Relaxed structures: I-4 Cu2ZnSnS4(001) on I41/amd In2S3(001)

2 cells of Cu2ZnSnS4(001) on 1 of In2S3(001), with [1-10] along [010]; the film is strained by +0.2% and +0.2% in the plane and −0.2% along its normal. The learned potential PET-MAD placed the film on the substrate, for up to three pairs of terminations. DFT then relaxed up to 6 Å on each side of the interface, with the rest of the substrate held and the rest of the film rigid, and the same atoms of each slab alone.

The interface (20 Cu, 24 In, 76 S, 10 Sn and 10 Zn atoms), relaxed in r2SCAN+rVV10:
140
Lattice="7.6427 0 0 0 7.6427 0 0 0 64" pbc="T T F"
S 2.119 3.824 7.052
S 5.523 3.818 7.055
S 5.576 0 7.492
S 2.061 7.64 7.491
In 3.817 1.911 7.617
In 3.82 5.731 7.614
In -0.001 3.821 8.384
In 1.831 0 10.029
In 5.814 0.002 10.029
S 0.002 1.899 10.035
S 7.642 5.744 10.034
S 3.823 1.803 10.141
S 3.821 5.841 10.141
In 3.821 3.821 11.52
S 1.841 0 12.589
S 5.802 0 12.589
In 0 1.763 12.722
In 0 5.88 12.722
S 1.741 3.821 12.864
S 5.902 3.821 12.864
S 0 2.08 15.342
S 0 5.562 15.342
In 2.058 3.821 15.485
In 5.584 3.821 15.485
S 3.821 1.98 15.618
S 3.821 5.662 15.618
In 0 0 16.686
S 1.961 3.821 18.135
S 5.682 3.821 18.135
S 1.961 0 18.194
S 5.682 0 18.194
In 3.821 1.911 18.164
In 3.821 5.732 18.164
In 0 3.821 19.642
S 3.821 1.841 20.711
S 3.821 5.802 20.711
In 2.058 0 20.843
In 5.584 0 20.843
S 0 1.741 20.986
S 0 5.902 20.986
S 1.741 0 23.464
S 5.902 0 23.464
In 0 2.058 23.607
In 0 5.584 23.607
S 1.841 3.821 23.739
S 5.802 3.821 23.739
In 3.822 -0.001 24.896
S 7.641 2.034 26.243
In 1.976 3.812 26.249
In 5.677 3.827 26.25
S 0.007 5.599 26.243
S 3.833 1.972 26.481
S 3.821 5.69 26.488
In 7.628 7.631 27.611
S 2.051 3.846 28.883
S 5.616 3.895 28.89
S 1.937 0.081 29.133
S 5.709 0.048 29.166
In 3.87 1.958 29.395
In 3.79 5.95 29.415
Sn 0.017 3.819 30.38
Cu 0.05 7.639 30.554
S 3.871 5.211 31.726
S 3.749 1.444 31.759
S 0.019 1.86 31.788
S 7.615 5.779 31.787
Cu 1.932 1.899 33.012
Zn 5.6 1.894 32.963
Zn 2.039 5.685 32.964
Cu 5.683 5.679 32.993
S 1.805 3.763 34.331
S 5.82 3.772 34.328
S 1.993 7.616 34.291
S 5.641 7.555 34.281
Sn 3.811 3.748 35.694
Cu 7.634 3.747 35.709
Cu 3.822 7.567 35.679
Sn 7.633 7.565 35.685
S 3.842 1.748 37.084
S 7.612 1.925 37.083
S 0.021 5.57 37.084
S 3.791 5.746 37.083
Zn 1.905 1.835 38.382
Cu 5.729 1.838 38.381
Cu 1.908 5.66 38.381
Zn 5.726 5.657 38.382
S 5.64 3.719 39.679
S 1.99 3.774 39.677
S 1.819 7.54 39.679
S 5.812 7.595 39.677
Cu 3.815 3.748 41.068
Sn 7.638 3.747 41.071
Sn 3.816 7.569 41.071
Cu 7.637 7.569 41.068
S 0.021 1.748 42.46
S 3.791 1.925 42.458
S 3.842 5.57 42.46
S 7.612 5.746 42.458
Cu 1.908 1.838 43.757
Zn 5.726 1.835 43.757
Zn 1.905 5.657 43.757
Cu 5.729 5.66 43.757
S 1.819 3.719 45.055
S 5.812 3.774 45.052
S 5.64 7.54 45.055
S 1.99 7.595 45.052
Sn 3.816 3.747 46.446
Cu 7.637 3.748 46.444
Cu 3.815 7.569 46.444
Sn 7.638 7.569 46.446
S 3.842 1.748 47.835
S 7.612 1.925 47.833
S 0.021 5.57 47.835
S 3.791 5.746 47.833
Zn 1.905 1.835 49.133
Cu 5.729 1.838 49.132
Cu 1.907 5.66 49.132
Zn 5.726 5.657 49.133
S 5.64 3.719 50.43
S 1.99 3.774 50.428
S 1.819 7.54 50.43
S 5.812 7.595 50.428
Cu 3.813 3.802 51.826
Cu 7.636 7.574 51.817
Sn 7.639 3.753 51.862
Sn 3.816 7.556 51.879
S 7.591 1.742 53.181
S 3.728 1.963 53.167
S 0.024 5.767 53.199
S 3.879 5.564 53.255
Cu 1.855 1.866 54.535
Zn 5.585 1.877 54.615
Cu 5.827 5.623 54.598
Zn 1.912 5.625 54.696
S 2.06 7.624 55.777
S 5.745 7.55 55.767
S 2.108 3.691 55.87
S 5.546 3.791 55.865
Cu 0 3.57 56.047
Sn 0.07 0.822 56.992

The strained slab of I-4 Cu2ZnSnS4(001) alone (20 Cu, 40 S, 10 Sn and 10 Zn atoms), relaxed in r2SCAN+rVV10:
80
Lattice="7.6427 0 0 0 7.6427 0 0 0 40.32" pbc="T T F"
Sn 6.662 3.615 6.675
S 4.339 3.221 7.952
Cu 7.36 7.395 8.059
S 7.627 1.839 8.285
S 3.987 5.27 8.334
S 7.573 5.322 8.371
Zn 1.98 5.413 9.499
Zn 5.764 2.182 9.668
Cu 5.711 5.879 9.688
Cu 1.485 1.734 9.946
S 5.551 0.115 10.899
S 1.992 7.418 10.874
S 1.855 3.644 11.002
S 5.886 3.974 11.102
Cu 3.772 7.578 12.332
Sn 7.598 7.573 12.291
Cu 0.077 3.745 12.422
Sn 3.857 3.752 12.382
S 3.842 1.755 13.749
S 7.611 1.932 13.747
S 0.02 5.577 13.749
S 3.79 5.753 13.747
Zn 1.904 1.842 15.047
Cu 5.728 1.845 15.046
Cu 1.907 5.667 15.046
Zn 5.725 5.664 15.047
S 5.64 3.726 16.344
S 1.99 3.781 16.342
S 1.819 7.547 16.344
S 5.811 7.602 16.342
Cu 3.815 3.755 17.733
Sn 7.637 3.754 17.736
Sn 3.815 7.575 17.736
Cu 7.636 7.576 17.733
S 0.02 1.755 19.124
S 3.79 1.932 19.123
S 3.842 5.577 19.124
S 7.611 5.753 19.123
Cu 1.907 1.845 20.421
Zn 5.725 1.842 20.422
Zn 1.904 5.664 20.422
Cu 5.728 5.667 20.421
S 1.819 3.726 21.719
S 5.811 3.781 21.717
S 5.64 7.547 21.719
S 1.99 7.602 21.717
Sn 3.815 3.754 23.111
Cu 7.636 3.755 23.108
Cu 3.815 7.576 23.108
Sn 7.637 7.575 23.111
S 3.842 1.755 24.5
S 7.611 1.932 24.498
S 0.02 5.577 24.5
S 3.79 5.753 24.498
Zn 1.904 1.842 25.797
Cu 5.728 1.845 25.796
Cu 1.907 5.667 25.796
Zn 5.725 5.664 25.797
S 5.64 3.726 27.095
S 1.99 3.781 27.092
S 1.819 7.547 27.095
S 5.811 7.602 27.092
Cu 3.812 3.809 28.491
Sn 7.639 3.76 28.527
Sn 3.815 7.563 28.544
Cu 7.636 7.581 28.482
S 7.591 1.749 29.845
S 3.728 1.97 29.831
S 3.878 5.571 29.919
S 0.024 5.774 29.864
Cu 1.855 1.873 31.2
Zn 5.584 1.884 31.279
Cu 5.826 5.63 31.262
Zn 1.911 5.632 31.36
S 2.059 7.631 32.441
S 5.745 7.557 32.432
S 2.108 3.698 32.535
S 5.546 3.798 32.53
Cu -0.001 3.577 32.712
Sn 0.07 0.829 33.657

The interface (20 Cu, 24 In, 76 S, 10 Sn and 10 Zn atoms), relaxed in r2SCAN+rVV10:
140
Lattice="7.6427 0 0 0 7.6427 0 0 0 64" pbc="T T F"
S 2.119 3.824 7.179
S 5.523 3.818 7.182
S 5.576 0 7.619
S 2.061 7.64 7.618
In 3.817 1.911 7.745
In 3.82 5.731 7.742
In -0.001 3.821 8.511
In 1.831 0 10.156
In 5.814 0.002 10.156
S 0.002 1.899 10.163
S 7.642 5.744 10.161
S 3.823 1.803 10.268
S 3.821 5.841 10.268
In 3.821 3.821 11.648
S 1.841 0 12.716
S 5.802 0 12.716
In 0 1.763 12.849
In 0 5.88 12.849
S 1.741 3.821 12.992
S 5.902 3.821 12.992
S 0 2.08 15.469
S 0 5.562 15.469
In 2.058 3.821 15.612
In 5.584 3.821 15.612
S 3.821 1.98 15.745
S 3.821 5.662 15.745
In 0 0 16.814
S 1.961 0 18.321
S 5.682 0 18.321
In 3.821 1.911 18.292
S 1.961 3.821 18.262
S 5.682 3.821 18.262
In 3.821 5.732 18.292
In 0 3.821 19.77
S 3.821 1.841 20.838
S 3.821 5.802 20.838
In 2.058 0 20.971
In 5.584 0 20.971
S 0 1.741 21.114
S 0 5.902 21.114
S 1.741 0 23.591
S 5.902 0 23.591
In 0 2.058 23.734
In 0 5.584 23.734
S 1.841 3.821 23.867
S 5.802 3.821 23.867
In 3.821 7.636 24.939
S 7.633 1.995 26.355
In 1.937 3.803 26.416
In 5.704 3.841 26.418
S 0.01 5.647 26.355
S 3.832 1.936 26.469
S 3.808 5.701 26.478
In 0.009 0 27.777
S 1.989 3.767 28.957
S 5.648 3.849 28.96
In 3.873 2.018 29.137
In 3.764 5.59 29.156
S 1.985 7.641 29.343
S 5.654 7.62 29.313
Zn 7.584 7.614 30.888
Cu 3.63 0.092 31.732
S 0.073 2.04 31.77
S 3.719 2.224 31.839
S 7.521 5.536 31.757
S 3.885 5.61 31.857
Cu 1.863 1.809 33.177
Sn 5.777 1.977 33.184
Sn 1.807 5.607 33.185
Cu 5.775 5.748 33.204
S 1.908 3.644 34.613
S 5.681 3.935 34.621
S 1.846 7.64 34.571
S 5.734 7.588 34.566
Cu 3.79 3.796 35.898
Zn 7.616 3.793 35.907
Zn 3.792 7.615 35.875
Cu 7.609 7.617 35.881
S 3.878 1.911 37.186
S 7.529 1.856 37.188
S 0.057 5.733 37.186
S 3.707 5.678 37.188
Sn 1.883 1.885 38.58
Cu 5.703 1.886 38.577
Cu 1.882 5.707 38.577
Sn 5.704 5.706 38.58
S 5.678 0.062 39.967
S 5.73 3.707 39.968
S 1.857 3.884 39.967
S 1.909 7.529 39.968
Zn 3.793 3.795 41.266
Cu 7.617 3.797 41.265
Cu 3.795 7.619 41.265
Zn 7.614 7.616 41.266
S 0.057 1.911 42.561
S 3.707 1.856 42.564
S 3.878 5.733 42.561
S 7.529 5.678 42.564
Cu 1.882 1.886 43.952
Sn 5.704 1.885 43.955
Sn 1.883 5.706 43.955
Cu 5.703 5.707 43.952
S 1.857 0.062 45.342
S 1.909 3.707 45.344
S 5.678 3.884 45.342
S 5.73 7.529 45.344
Cu 3.795 3.797 46.641
Zn 7.614 3.795 46.641
Zn 3.793 7.616 46.641
Cu 7.617 7.619 46.641
S 3.878 1.911 47.936
S 7.529 1.856 47.939
S 0.057 5.733 47.936
S 3.707 5.678 47.939
Sn 1.883 1.885 49.33
Cu 5.703 1.886 49.328
Cu 1.882 5.707 49.328
Sn 5.704 5.706 49.33
S 5.678 0.062 50.717
S 5.73 3.707 50.719
S 1.857 3.884 50.717
S 1.909 7.529 50.719
Zn 3.793 3.795 52.032
Cu 7.616 3.796 52.026
Cu 3.795 7.623 51.995
Zn 7.615 7.616 52.005
S 3.693 1.845 53.313
S 0.026 1.904 53.31
S 7.572 5.686 53.313
S 3.905 5.75 53.303
Cu 1.851 1.597 54.684
Sn 5.681 1.574 54.711
Sn 1.925 6.021 54.703
Cu 5.743 5.994 54.681
S 1.939 3.683 55.893
S 5.643 3.916 55.891
S 1.888 0.051 56.292
S 5.681 7.536 56.29
Zn 7.614 3.839 56.672
Cu 3.794 3.766 56.842

The strained slab of I-4 Cu2ZnSnS4(001) alone (20 Cu, 40 S, 10 Sn and 10 Zn atoms), relaxed in r2SCAN+rVV10:
80
Lattice="7.6427 0 0 0 7.6427 0 0 0 38.4" pbc="T T F"
Cu 3.784 7.623 6.603
S 3.661 2.092 6.655
S 7.592 2.117 6.743
S 3.926 5.511 6.657
S 7.64 5.483 6.744
Zn 7.628 7.622 6.734
Cu 1.866 1.736 8.076
Sn 5.554 2.078 8.144
Sn 2.033 5.508 8.146
Cu 5.725 5.849 8.078
S 5.739 0.014 9.503
S 1.844 7.574 9.505
S 1.91 3.556 9.574
S 5.673 4.03 9.575
Cu 3.791 3.793 10.847
Zn 7.612 3.791 10.842
Zn 3.792 7.612 10.82
Cu 7.613 7.614 10.826
S 3.874 1.908 12.133
S 7.524 1.853 12.136
S 0.052 5.73 12.133
S 3.703 5.675 12.136
Sn 1.878 1.882 13.527
Cu 5.699 1.883 13.524
Cu 1.877 5.704 13.524
Sn 5.699 5.703 13.527
S 5.674 0.059 14.914
S 5.726 3.704 14.916
S 1.853 3.881 14.914
S 1.904 7.526 14.916
Zn 3.788 3.791 16.213
Cu 7.612 3.794 16.213
Cu 3.791 7.616 16.213
Zn 7.609 7.613 16.213
S 0.052 1.908 17.508
S 3.703 1.853 17.511
S 3.874 5.73 17.508
S 7.524 5.675 17.511
Cu 1.877 1.883 18.9
Sn 5.699 1.882 18.902
Sn 1.878 5.703 18.902
Cu 5.699 5.704 18.9
S 1.853 0.059 20.29
S 1.904 3.704 20.291
S 5.674 3.881 20.29
S 5.726 7.526 20.291
Cu 3.791 3.794 21.588
Zn 7.609 3.791 21.589
Zn 3.788 7.613 21.589
Cu 7.612 7.616 21.588
S 3.874 1.908 22.884
S 7.524 1.853 22.886
S 0.052 5.73 22.884
S 3.703 5.675 22.886
Sn 1.878 1.882 24.278
Cu 5.699 1.883 24.275
Cu 1.877 5.704 24.275
Sn 5.699 5.703 24.278
S 5.674 0.059 25.665
S 5.726 3.704 25.666
S 1.853 3.881 25.665
S 1.904 7.526 25.666
Cu 3.79 7.62 26.942
Zn 3.789 3.792 26.98
Cu 7.611 3.793 26.973
Zn 7.61 7.613 26.952
S 3.688 1.842 28.26
S 0.021 1.901 28.257
S 3.901 5.747 28.25
S 7.567 5.683 28.26
Cu 1.847 1.594 29.631
Cu 5.739 5.991 29.628
Sn 5.676 1.571 29.658
Sn 1.92 6.018 29.651
S 1.935 3.68 30.841
S 5.639 3.913 30.838
S 1.883 0.048 31.239
S 5.676 7.533 31.238
Zn 7.61 3.836 31.619
Cu 3.789 3.763 31.789
